Relaxed crystal structures

LiYO2 (I41/amd), relaxed in r2SCAN+U:
{"group": "I4_1/amd", "origin": 1, "cell": {"a": 4.427, "c": 10.421}, "sites": [["Y", "4a", 0, 0, 0], ["Li", "4b", 0, 0, 0.5], ["O", "8e", 0, 0, 0.2217]]}

LiGeBO4 (I-4), relaxed in r2SCAN+U:
{"group": "I-4", "cell": {"a": 4.496, "c": 6.908}, "sites": [["Ge", "2a", 0, 0, 0], ["B", "2c", 0, 0.5, 0.25], ["Li", "2b", 0, 0, 0.5], ["O", "8g", 0.1706, 0.287, 0.1321]]}

LiReO4 (F-43m), relaxed in r2SCAN+U:
{"group": "F-43m", "cell": {"a": 8.44}, "sites": [["Li", "4a", 0, 0, 0], ["Re", "4c", 0.25, 0.25, 0.25], ["O", "16e", 0.132, 0.132, 0.132]]}

LiReO4 (P63mc), relaxed in r2SCAN+U:
{"group": "P6_3mc", "cell": {"a": 5.968, "c": 9.733}, "sites": [["Re", "2b", "1/3", "2/3", 0], ["Li", "2b", "1/3", "2/3", 0.3752], ["O", "2b", "1/3", "2/3", 0.1772], ["O", "6c", 0.4906, 0.5094, 0.9411]]}

LiReO4 (Fdd2), relaxed in r2SCAN+U:
{"group": "Fdd2", "cell": {"a": 5.397, "b": 10.803, "c": 16.859}, "sites": [["Re", "8a", 0, 0, 0], ["Li", "8a", 0, 0, 0.6292], ["O", "16b", 0.2368, 0.9455, 0.0592], ["O", "16b", 0.1084, 0.1189, 0.9411]]}

LiVMoO6 (P2), relaxed in r2SCAN+U:
{"group": "P2", "cell": {"a": 5.735, "b": 6.383, "c": 5.594, "beta": 120.1}, "sites": [["Li", "1c", 0.5, 0, 0], ["V", "1d", 0.5, 0.3236, 0.5], ["Mo", "1b", 0, 0.6529, 0.5], ["O", "2e", 0.5597, 0.1779, 0.7612], ["O", "2e", 0.2067, 0.4912, 0.4087], ["O", "2e", 0.2037, 0.8094, 0.775]]}

LiReO4 (Cmc21), relaxed in r2SCAN+U:
{"group": "Cmc2_1", "cell": {"a": 6.021, "b": 9.248, "c": 8.477}, "sites": [["Li", "4a", 0, 0.2281, 0], ["Re", "4a", 0, 0.4335, 0.3678], ["O", "4a", 0, 0.3495, 0.1859], ["O", "4a", 0, 0.3816, 0.8407], ["O", "8b", 0.2341, 0.3831, 0.4715]]}
